Relaxed structures: bilayer PdAsS

The layers stand free in vacuum.

One layer alone (4 As, 4 Pd and 4 S atoms), relaxed in r2SCAN+rVV10:
12
Lattice="5.8261 0 0 0 5.8814 0 0 0 25.92" pbc="T T F"
S 2.163 0.214 14.236
S 3.663 3.154 14.236
Pd 4.304 0.967 14.815
Pd 1.522 3.908 14.815
As 0.743 1.677 15.188
As 5.083 4.618 15.188
As 0.743 1.264 17.604
As 5.083 4.205 17.604
Pd 4.304 1.974 17.977
Pd 1.522 4.915 17.977
S 2.163 2.727 18.556
S 3.663 5.668 18.556
